Relaxed crystal structures

La2PdSe3 (Pnma), relaxed in r2SCAN+rVV10:
{"group": "Pnma", "cell": {"a": 8.524, "b": 4.219, "c": 16.533}, "sites": [["La", "4c", 0.0866, 0.25, 0.2176], ["La", "4c", 0.2684, 0.25, 0.9716], ["Pd", "4c", 0.123, 0.25, 0.633], ["Se", "4c", 0.0275, 0.25, 0.3994], ["Se", "4c", 0.1883, 0.25, 0.7852], ["Se", "4c", 0.3974, 0.25, 0.5732]]}

Ta2Pd3Se8 (Pbam), relaxed in r2SCAN+rVV10:
{"group": "Pbam", "cell": {"a": 10.73, "b": 15.256, "c": 3.559}, "sites": [["Pd", "2a", 0, 0, 0], ["Pd", "4g", 0.1235, 0.283, 0], ["Ta", "4h", 0.2133, 0.8818, 0.5], ["Se", "4g", 0.0426, 0.8435, 0], ["Se", "4g", 0.2295, 1.007, 0], ["Se", "4h", 0.0482, 0.3826, 0.5], ["Se", "4h", 0.2475, 0.7162, 0.5]]}

TlLaSe2 (R-3m), relaxed in r2SCAN+rVV10:
{"group": "R-3m", "cell": {"a": 4.387, "c": 22.811}, "sites": [["Tl", "3a", 0, 0, 0], ["La", "3b", 0, 0, 0.5], ["Se", "6c", 0, 0, 0.2383]]}

La5AgSe8 (I-4), relaxed in r2SCAN+rVV10:
{"group": "I-4", "cell": {"a": 8.982, "c": 9.111}, "sites": [["Ag", "2a", 0, 0, 0], ["La", "2c", 0, 0.5, 0.25], ["La", "8g", 0.1303, 0.251, 0.6317], ["Se", "8g", 0.0684, 0.3176, 0.955], ["Se", "8g", 0.0777, 0.1806, 0.3138]]}
